Relaxed structures from a DFT study of one Ta atom on free-standing monolayer 1H-MoS2 with two neighbouring empty S columns

They can include metastable forms and reference structures, such as a clean host or a free molecule. Learned potentials proposed many of the starting structures, and made any amorphous part.

A slab (Mo27S50Ta, net moment 3 μB), relaxed in r2SCAN+rVV10:
78
Lattice="14.2758 8.2421 0 -14.2758 8.2421 0 0 0 17" pbc="T T F"
S 4.005 4.211 6.839
S -13.452 8.62 6.769
S -8.708 9.593 6.819
S 2.448 12.387 6.836
S 0.829 3.973 6.862
S -2.332 4.051 6.871
S -5.516 4.161 6.881
S 7.199 4.162 6.884
S -0.767 6.814 6.888
S 2.404 6.847 6.89
S -10.449 6.917 6.894
S -7.141 6.9 6.884
S -3.929 6.886 6.871
S 5.617 6.894 6.886
S 8.797 6.919 6.882
S 12.046 7.062 6.854
S 0.825 9.622 6.875
S 4.01 9.613 6.872
S 7.186 9.647 6.875
S -5.49 9.658 6.865
S -2.312 9.657 6.867
S 10.38 9.656 6.853
S 5.588 12.383 6.872
S -3.849 12.453 6.883
S -0.654 12.513 6.877
Mo 0.601 2.14 8.351
Mo -2.347 2.235 8.429
Mo 4.108 2.444 8.379
Mo -0.763 4.94 8.428
Mo 2.422 5.011 8.449
Mo -7.114 5.065 8.43
Mo -3.925 5.053 8.437
Mo 5.613 5.073 8.445
Mo 8.807 5.088 8.429
Mo -12.247 7.319 8.449
Mo -8.767 7.824 8.412
Mo -5.52 7.82 8.421
Mo -2.34 7.802 8.423
Mo 0.82 7.772 8.428
Mo 4.009 7.786 8.436
Mo 7.201 7.822 8.44
Mo 10.387 7.856 8.438
Mo 13.349 8.314 8.422
Mo -7.097 10.546 8.409
Mo 2.423 10.521 8.424
Mo 5.592 10.547 8.432
Mo -3.89 10.587 8.417
Mo -0.727 10.594 8.419
Mo 8.761 10.573 8.435
Mo 3.999 13.288 8.432
Mo -2.242 13.422 8.418
Mo 1.029 13.373 8.423
S -2.332 4.063 9.998
S -5.521 4.165 9.985
S -0.771 6.828 9.963
S -10.419 6.911 9.974
S -7.145 6.915 9.958
S -3.933 6.899 9.98
S 2.403 6.868 9.982
S 5.615 6.903 9.995
S 8.8 6.911 9.991
S 12.06 7.028 9.986
S -8.735 9.627 9.972
S 0.82 9.628 9.97
S 4.002 9.621 9.989
S -5.497 9.661 9.966
S -2.314 9.663 9.969
S 7.184 9.653 9.995
S 10.379 9.668 10.007
S -7.054 12.38 9.972
S -3.84 12.444 9.955
S 2.441 12.384 10.012
S 5.59 12.383 9.99
S -0.653 12.509 9.964
S 0.837 4.078 10.114
S 3.999 4.167 10.081
Ta 2.309 2.206 10.171
S -13.436 8.517 10.231

A slab (Mo27S50Ta, net moment 3 μB), relaxed in r2SCAN+rVV10:
78
Lattice="14.2758 8.2421 0 -14.2758 8.2421 0 0 0 17" pbc="T T F"
S 0.823 4.06 6.839
S -8.661 9.584 6.801
S -5.53 4.144 6.885
S -2.316 4.088 6.877
S 3.995 4.14 6.862
S 7.187 4.175 6.877
S 2.426 6.846 6.902
S -7.13 6.893 6.884
S -3.934 6.867 6.873
S -0.755 6.861 6.881
S 5.618 6.896 6.891
S 8.838 6.932 6.893
S -10.383 7.059 6.899
S -13.546 8.612 6.882
S -5.506 9.631 6.864
S -2.341 9.618 6.871
S 0.843 9.628 6.889
S 3.992 9.654 6.887
S 7.181 9.661 6.884
S 10.454 9.662 6.892
S -3.919 12.389 6.876
S -0.778 12.382 6.851
S 5.516 12.443 6.902
S 2.325 12.496 6.895
S -2.144 15.148 6.921
Mo -2.234 2.324 8.432
Mo 0.601 2.297 8.365
Mo -3.927 5.04 8.433
Mo -0.752 5.017 8.43
Mo -7.128 5.074 8.437
Mo 5.604 5.06 8.444
Mo 8.792 5.079 8.433
Mo -8.715 7.841 8.438
Mo -5.521 7.799 8.427
Mo -2.349 7.786 8.43
Mo 0.837 7.783 8.437
Mo 4.013 7.803 8.442
Mo 7.212 7.827 8.44
Mo 10.448 7.851 8.443
Mo -3.927 10.544 8.428
Mo -0.761 10.517 8.436
Mo -10.175 10.566 8.372
Mo -7.089 10.564 8.408
Mo 2.402 10.583 8.439
Mo 5.572 10.582 8.437
Mo 8.783 10.562 8.432
Mo 3.906 13.407 8.443
Mo 2.407 4.999 8.458
Mo -11.772 8.238 8.481
Mo -2.335 13.274 8.451
Mo 0.643 13.335 8.454
Mo -0.384 15.509 8.509
S -5.529 4.142 9.983
S -2.323 4.08 9.989
S -7.12 6.9 9.985
S -3.937 6.87 9.984
S -0.762 6.865 9.981
S 2.423 6.864 9.987
S 5.62 6.903 9.992
S 8.833 6.926 9.983
S -10.388 7.013 10.001
S -5.52 9.635 9.977
S -2.35 9.615 9.989
S 0.839 9.626 9.985
S -8.695 9.666 9.989
S 3.994 9.658 9.991
S 7.185 9.666 9.988
S 10.452 9.665 9.976
S -7.072 12.396 9.973
S -3.932 12.373 9.996
S -0.784 12.362 10.039
S 5.522 12.438 9.973
S 2.33 12.486 9.99
S -2.204 15.129 10.013
S 0.799 4.064 10.087
S 3.974 4.105 10.072
Ta 2.342 2.141 10.193
S -13.519 8.572 10.199

A slab (Mo27S50Ta, net moment 3 μB), relaxed in r2SCAN+rVV10:
78
Lattice="14.2758 8.2421 0 -14.2758 8.2421 0 0 0 17" pbc="T T F"
S 0.84 0.54 6.898
S -5.563 4.181 6.947
S -2.412 4.227 6.897
S 4.102 4.231 6.899
S -10.391 6.925 6.919
S -3.95 6.943 6.935
S 5.65 6.957 6.935
S -8.598 9.636 6.894
S -2.298 9.627 6.939
S 3.992 9.634 6.939
S 10.323 9.644 6.895
S -5.452 9.665 6.932
S 7.162 9.669 6.934
S -3.855 12.406 6.943
S -0.702 12.396 6.922
S 2.371 12.419 6.944
S 5.548 12.4 6.946
S -2.14 15.172 6.913
S 0.808 3.799 6.989
S -0.741 6.83 6.953
S 2.434 6.821 6.956
S -7.152 6.927 6.967
S 8.866 6.935 6.965
S 0.85 9.59 6.951
S -7.02 12.427 6.954
Mo -0.376 2.09 8.5
Ta 2.047 2.071 8.501
Mo -2.587 2.483 8.5
Mo 4.338 2.504 8.5
Mo -0.793 4.996 8.5
Mo 2.47 4.979 8.5
Mo -7.146 5.081 8.5
Mo -3.989 5.137 8.5
Mo 5.671 5.157 8.5
Mo -12.061 7.465 8.5
Mo 0.847 7.745 8.5
Mo -2.329 7.798 8.5
Mo 4.024 7.805 8.5
Mo -8.763 7.856 8.5
Mo -5.52 7.852 8.5
Mo 7.231 7.856 8.5
Mo 10.476 7.868 8.5
Mo -0.721 10.53 8.5
Mo 2.412 10.538 8.5
Mo -7.003 10.568 8.5
Mo -3.868 10.565 8.5
Mo 5.567 10.563 8.5
Mo 8.717 10.58 8.5
Mo -5.429 13.332 8.5
Mo -2.264 13.317 8.5
Mo 0.786 13.329 8.5
Mo 3.965 13.323 8.5
Mo -0.465 15.638 8.5
S 0.808 3.8 10.012
S -0.741 6.83 10.048
S 2.434 6.821 10.044
S -7.152 6.927 10.033
S 8.866 6.935 10.035
S 0.85 9.59 10.05
S -7.02 12.427 10.046
S 0.84 0.539 10.102
S -5.563 4.181 10.053
S -2.412 4.227 10.103
S 4.102 4.231 10.101
S -10.391 6.925 10.081
S -3.95 6.943 10.065
S 5.65 6.957 10.065
S -8.598 9.636 10.106
S -2.298 9.627 10.062
S 3.992 9.634 10.062
S 10.323 9.644 10.105
S -5.452 9.665 10.069
S 7.162 9.669 10.066
S -3.855 12.406 10.057
S -0.702 12.396 10.078
S 2.371 12.419 10.056
S 5.548 12.4 10.055
S -2.14 15.172 10.087

A slab (Mo27S50Ta, net moment 3 μB), relaxed in r2SCAN+rVV10:
78
Lattice="14.2758 8.2421 0 -14.2758 8.2421 0 0 0 17" pbc="T T F"
S -13.482 8.46 6.743
Ta 2.347 2.038 6.813
S 0.842 3.93 6.917
S -2.347 3.98 6.986
S -5.541 4.127 7.003
S 3.985 4.051 7.02
S -0.777 6.798 6.981
S 2.395 6.823 6.985
S -7.137 6.901 7.044
S -3.944 6.86 6.995
S 5.579 6.862 7.013
S 8.759 6.883 7.015
S 12.014 7.05 6.959
S -5.533 9.642 7.039
S -2.347 9.643 6.988
S 0.803 9.624 6.971
S 3.965 9.631 6.982
S 7.156 9.63 6.999
S 10.355 9.611 6.995
S -3.886 12.431 7.021
S 5.548 12.402 6.999
S -0.702 12.495 6.991
S 2.336 12.482 6.993
S -10.373 7.001 7.053
S -8.774 9.617 7.112
S -7.091 12.356 7.053
Mo -0.776 4.914 8.521
Mo -3.93 5.008 8.539
Mo -2.341 7.775 8.529
Mo 0.807 7.758 8.516
Mo 3.966 7.783 8.54
Mo 13.326 8.223 8.507
Mo 5.551 10.55 8.541
Mo -0.751 10.581 8.522
Mo 2.373 10.573 8.518
Mo 3.943 13.337 8.542
Mo -2.261 13.391 8.543
Mo 0.822 13.474 8.532
Mo -2.341 2.121 8.562
Mo -7.124 5.048 8.563
Mo 2.395 4.984 8.553
Mo 5.583 5.039 8.586
Mo 8.778 5.068 8.581
Mo -11.961 7.825 8.625
Mo -8.718 7.792 8.635
Mo -5.511 7.791 8.577
Mo 7.162 7.801 8.562
Mo 10.351 7.81 8.569
Mo -7.113 10.534 8.625
Mo 8.74 10.542 8.56
Mo -3.907 10.571 8.56
Mo 0.741 2.043 8.661
Mo -10.256 10.555 8.765
S -2.326 4.006 10.084
S 0.777 3.998 10.095
S -5.519 4.13 10.105
S 7.183 4.152 10.147
S -3.903 6.848 10.101
S -0.769 6.793 10.059
S 2.37 6.844 10.082
S -7.092 6.855 10.141
S 5.564 6.895 10.114
S 8.761 6.896 10.129
S 12.095 7.045 10.119
S -5.475 9.633 10.135
S -2.312 9.633 10.086
S 0.806 9.622 10.064
S 3.946 9.641 10.082
S 7.142 9.64 10.11
S 10.364 9.615 10.147
S -3.853 12.433 10.102
S 5.533 12.383 10.094
S -0.69 12.487 10.076
S 2.321 12.466 10.067
S 3.971 4.201 10.192
S -10.371 6.869 10.153
S -11.986 9.521 10.257
S -8.643 9.561 10.251

A slab (Mo27S50Ta, net moment 3 μB), relaxed in r2SCAN+rVV10:
78
Lattice="14.2758 8.2421 0 -14.2758 8.2421 0 0 0 17" pbc="T T F"
S -2.337 4.298 6.602
S 2.564 12.293 6.634
S 0.673 3.993 6.749
S -5.505 4.128 6.734
S 3.944 4.051 6.721
S 2.385 6.805 6.734
S 5.632 6.82 6.745
S -7.163 6.898 6.732
S -3.955 6.997 6.71
S -0.773 6.955 6.735
S 4.076 9.534 6.714
S -8.775 9.612 6.728
S 5.65 12.312 6.729
S -10.419 6.801 6.759
S 7.271 9.597 6.769
S -5.532 9.695 6.752
S -2.302 9.744 6.793
S 0.822 9.658 6.772
S -7.088 12.378 6.782
S -3.869 12.481 6.848
S 8.891 6.886 6.851
S 10.456 9.603 6.885
S -0.717 12.561 6.974
S -12.256 9.383 7.139
S 12.53 7.326 7.503
Mo -10.379 10.474 8.229
Mo -2.349 2.676 8.29
Mo 2.349 4.945 8.273
Mo -7.089 5.043 8.28
Mo 5.547 4.994 8.3
Mo -0.806 5.127 8.296
Mo -3.967 5.166 8.253
Mo 4.018 7.713 8.275
Mo -8.777 7.782 8.29
Mo -5.561 7.846 8.277
Mo 0.828 7.799 8.293
Mo 7.208 7.76 8.332
Mo -2.359 7.871 8.303
Mo 2.516 10.447 8.281
Mo -7.162 10.531 8.306
Mo 5.646 10.477 8.296
Mo -3.942 10.593 8.347
Mo 8.818 10.576 8.332
Mo 4.084 13.192 8.316
Mo 0.302 2.347 8.414
Mo -11.961 7.329 8.446
Mo -0.707 10.611 8.368
Mo 1.212 13.077 8.365
Mo -5.517 13.289 8.392
Mo 10.336 7.782 8.564
Mo -2.43 13.313 8.579
Ta -0.247 14.827 9.291
Mo 12.72 8.957 9.396
S 3.912 4.015 9.811
S -5.496 4.193 9.841
S 2.401 6.796 9.819
S -7.148 6.899 9.824
S -3.977 6.968 9.836
S 4.067 9.514 9.842
S -8.826 9.608 9.818
S 0.713 4.056 9.891
S -2.403 4.34 9.896
S -10.309 6.776 9.936
S 5.57 6.818 9.851
S -0.767 6.948 9.857
S -5.572 9.635 9.859
S 0.888 9.612 9.859
S 7.229 9.613 9.868
S -2.326 9.68 9.884
S -7.171 12.336 9.877
S 5.679 12.308 9.857
S 8.673 6.86 9.981
S 10.492 9.695 10.034
S 2.631 12.192 9.95
S -4.009 12.31 10.007
S -13.484 8.668 10.123
S -0.597 12.535 10.071
S 11.729 6.798 10.398

A slab (Mo27S50), relaxed in r2SCAN+rVV10:
77
Lattice="14.2758 8.2421 0 -14.2758 8.2421 0 0 0 17" pbc="T T F"
S 0.7 4.03 6.888
S 3.92 4.03 6.909
S -5.543 4.136 6.903
S -2.371 4.104 6.898
S -10.424 6.825 6.892
S 2.373 6.811 6.918
S 5.584 6.837 6.913
S -7.175 6.894 6.914
S -3.972 6.902 6.91
S -0.808 6.879 6.914
S 8.85 6.913 6.929
S -8.804 9.616 6.9
S 0.801 9.614 6.912
S 3.984 9.58 6.905
S 7.19 9.601 6.901
S -5.544 9.663 6.921
S -2.356 9.671 6.915
S 10.447 9.657 6.884
S 5.576 12.334 6.895
S -7.108 12.378 6.922
S 2.4 12.363 6.875
S -3.85 12.456 6.944
S -0.673 12.491 6.913
S 12.227 7.06 6.967
S -12.315 9.347 7.09
Mo -10.434 10.441 8.414
Mo 0.992 13.381 8.448
Mo -2.28 2.31 8.453
Mo 0.425 2.287 8.496
Mo 2.334 4.948 8.457
Mo -7.141 5.039 8.454
Mo -0.819 5.03 8.468
Mo 5.544 5.002 8.464
Mo -3.97 5.057 8.461
Mo 8.793 5.078 8.47
Mo -12.067 7.362 8.509
Mo 3.981 7.745 8.46
Mo -8.802 7.798 8.452
Mo -5.566 7.813 8.463
Mo -2.382 7.822 8.469
Mo 0.792 7.771 8.462
Mo 7.199 7.779 8.459
Mo 10.49 7.869 8.465
Mo 13.638 8.199 8.545
Mo -7.163 10.541 8.465
Mo 2.396 10.509 8.459
Mo 5.585 10.503 8.457
Mo 8.777 10.542 8.452
Mo -3.927 10.593 8.473
Mo -0.752 10.58 8.463
Mo 3.984 13.235 8.457
Mo -2.227 13.418 8.489
S 3.907 4.008 9.976
S -5.549 4.131 10.008
S -2.371 4.095 10.022
S 7.162 4.135 10.008
S 2.378 6.807 10.003
S 5.582 6.84 10.007
S -7.182 6.892 10.001
S -3.978 6.895 10.018
S -0.804 6.88 10.019
S 8.842 6.921 10.001
S -8.833 9.616 9.981
S 0.804 9.613 10.013
S 3.986 9.583 10.011
S 7.192 9.605 10.009
S -5.553 9.655 10.012
S -2.351 9.67 10.024
S 10.439 9.67 10.018
S 5.578 12.333 10.014
S 2.404 12.375 10.039
S -3.866 12.453 10.012
S -0.65 12.495 9.991
S 0.716 4.024 10.059
S -10.408 6.821 10.056
S 12.181 7.093 10.059
S -13.158 8.823 10.125
